Relaxed surfaces of La2IrGe2 (C2/m)

Miller indices refer to the conventional cell with roughly a = 11.3 Å, b = 4.3 Å, c = 11.4 Å, beta = 118.4°. A slab's termination, or an adsorbate's site, needn't be the most stable one. Unless it was free, the lattice is the bulk crystal's, which may come from another functional.

A (20-1) slab (8 Ge, 4 Ir and 8 La atoms), relaxed in r2SCAN:
20
Lattice="4.321 0 0 2.1605 9.9839 0 0 0 24.9473" pbc="T T F"
Ge 2.16 0.991 7.924
La 2.16 4.061 7.902
Ir 4.321 2.055 8.493
La 2.16 8.709 8.542
Ge 4.321 6.249 8.942
Ge 4.321 3.879 10.241
Ir 4.321 8.167 10.643
La 2.16 1.531 11.026
La 2.16 6.097 11.28
Ge 2.16 9.101 11.619
Ge 4.321 0.883 13.329
La 4.321 3.887 13.667
La 4.321 8.452 13.921
Ir 2.16 1.817 14.305
Ge 2.16 6.105 14.707
Ge 2.16 3.735 16.005
La 4.321 1.274 16.405
Ir 2.16 7.929 16.454
La 4.321 5.923 17.045
Ge 4.321 8.993 17.023

A (20-1) slab with H added as an adsorbate (16 Ge, 1 H, 8 Ir and 16 La atoms), relaxed in r2SCAN with the first 20 atoms held:
41
Lattice="8.6419 0 0 2.1605 9.9839 0 0 0 24.9473" pbc="T T F"
Ge 2.16 0.991 6.674
Ge 6.481 0.991 6.674
La 2.16 4.061 6.652
La 6.481 4.061 6.652
Ir 4.321 2.055 7.243
Ir 8.642 2.055 7.243
La 2.16 8.709 7.292
La 6.481 8.709 7.292
Ge 4.321 6.249 7.692
Ge 8.642 6.249 7.692
Ge 4.321 3.879 8.991
Ge 8.642 3.879 8.991
Ir 4.321 8.167 9.393
Ir 8.642 8.167 9.393
La 2.16 1.531 9.776
La 6.481 1.531 9.776
La 2.16 6.097 10.03
La 6.481 6.097 10.03
Ge 2.16 9.101 10.369
Ge 6.481 9.101 10.369
Ge 4.322 0.87 12.086
Ge 8.64 0.906 12.067
La 4.305 3.907 12.406
La 8.652 3.912 12.408
La 4.297 8.47 12.667
La 8.667 8.465 12.666
Ir 2.175 1.861 13.042
Ir 6.464 1.857 13.025
Ge 6.477 6.113 13.44
Ge 2.161 6.129 13.557
Ge 6.478 3.749 14.718
Ge 2.158 3.762 14.759
La 4.317 1.295 15.146
La 8.645 1.284 15.132
Ir 6.482 7.955 15.183
Ir 2.158 7.897 15.37
Ge 4.318 9.007 15.748
Ge 8.644 9.013 15.746
La 4.396 5.899 15.842
La 8.564 5.903 15.846
H 2.161 6.886 16.697

A (20-1) slab with H added as an adsorbate (16 Ge, 1 H, 8 Ir and 16 La atoms), relaxed in r2SCAN with the first 20 atoms held:
41
Lattice="8.6419 0 0 2.1605 9.9839 0 0 0 24.9473" pbc="T T F"
Ge 2.16 0.991 6.674
Ge 6.481 0.991 6.674
La 2.16 4.061 6.652
La 6.481 4.061 6.652
Ir 4.321 2.055 7.243
Ir 8.642 2.055 7.243
La 2.16 8.709 7.292
La 6.481 8.709 7.292
Ge 4.321 6.249 7.692
Ge 8.642 6.249 7.692
Ge 4.321 3.879 8.991
Ge 8.642 3.879 8.991
Ir 4.321 8.167 9.393
Ir 8.642 8.167 9.393
La 2.16 1.531 9.776
La 6.481 1.531 9.776
La 2.16 6.097 10.03
La 6.481 6.097 10.03
Ge 2.16 9.101 10.369
Ge 6.481 9.101 10.369
Ge 4.319 0.88 12.081
Ge 8.644 0.888 12.079
La 4.331 3.888 12.409
La 8.625 3.9 12.42
La 4.32 8.448 12.673
La 8.644 8.466 12.651
Ir 2.161 1.841 13.043
Ir 6.48 1.843 13.045
Ge 2.164 6.114 13.462
Ge 6.476 6.109 13.472
Ge 2.157 3.753 14.735
Ge 6.48 3.734 14.763
La 4.284 1.273 15.173
La 8.672 1.272 15.17
Ir 2.152 7.956 15.186
Ir 6.488 7.957 15.187
Ge 8.641 9.05 15.715
La 4.321 5.882 15.79
La 8.641 5.966 15.807
Ge 4.32 8.918 15.809
H 2.155 0.543 16.326

A (20-1) slab with CO added as an adsorbate (1 C, 16 Ge, 8 Ir, 16 La and 1 O atoms), relaxed in r2SCAN with the first 20 atoms held:
42
Lattice="8.6419 0 0 2.1605 9.9839 0 0 0 24.9473" pbc="T T F"
Ge 2.16 0.991 6.674
Ge 6.481 0.991 6.674
La 2.16 4.061 6.652
La 6.481 4.061 6.652
Ir 4.321 2.055 7.243
Ir 8.642 2.055 7.243
La 2.16 8.709 7.292
La 6.481 8.709 7.292
Ge 4.321 6.249 7.692
Ge 8.642 6.249 7.692
Ge 4.321 3.879 8.991
Ge 8.642 3.879 8.991
Ir 4.321 8.167 9.393
Ir 8.642 8.167 9.393
La 2.16 1.531 9.776
La 6.481 1.531 9.776
La 2.16 6.097 10.03
La 6.481 6.097 10.03
Ge 2.16 9.101 10.369
Ge 6.481 9.101 10.369
Ge 4.323 0.857 12.109
Ge 8.64 0.905 12.07
La 4.284 3.9 12.393
La 8.66 3.91 12.4
La 8.669 8.439 12.643
La 4.298 8.452 12.642
Ir 6.473 1.835 13.025
Ir 2.17 1.864 13.044
Ge 6.468 6.095 13.406
Ge 2.143 6.15 13.612
Ge 6.47 3.741 14.683
Ge 2.15 3.777 14.763
La 8.657 1.278 15.145
Ir 6.5 7.909 15.139
La 4.32 1.366 15.173
Ir 2.18 7.909 15.563
Ge 8.598 9.071 15.646
Ge 4.386 9.066 15.654
La 4.428 5.882 15.824
La 8.478 5.85 15.89
C 1.897 7.16 17.194
O 1.486 6.586 18.158

A (20-1) slab (16 Ge, 8 Ir and 16 La atoms), relaxed in r2SCAN with the first 20 atoms held:
40
Lattice="8.6419 0 0 2.1605 9.9839 0 0 0 24.9473" pbc="T T F"
Ge 2.16 0.991 6.674
Ge 6.481 0.991 6.674
La 2.16 4.061 6.652
La 6.481 4.061 6.652
Ir 4.321 2.055 7.243
Ir 8.642 2.055 7.243
La 2.16 8.709 7.292
La 6.481 8.709 7.292
Ge 4.321 6.249 7.692
Ge 8.642 6.249 7.692
Ge 4.321 3.879 8.991
Ge 8.642 3.879 8.991
Ir 4.321 8.167 9.393
Ir 8.642 8.167 9.393
La 2.16 1.531 9.776
La 6.481 1.531 9.776
La 2.16 6.097 10.03
La 6.481 6.097 10.03
Ge 2.16 9.101 10.369
Ge 6.481 9.101 10.369
Ge 4.32 0.904 12.064
Ge 8.642 0.905 12.062
La 4.316 3.897 12.415
La 8.637 3.898 12.415
La 4.321 8.468 12.662
La 8.642 8.468 12.663
Ir 2.16 1.831 13.064
Ir 6.48 1.831 13.063
Ge 2.157 6.11 13.456
Ge 6.479 6.111 13.456
Ge 2.156 3.75 14.752
Ge 6.476 3.751 14.752
La 4.319 1.277 15.154
La 8.639 1.279 15.152
Ir 2.159 7.93 15.199
Ir 6.48 7.932 15.199
La 4.319 5.935 15.806
La 8.64 5.934 15.806
Ge 4.319 9.005 15.768
Ge 8.64 9.004 15.769
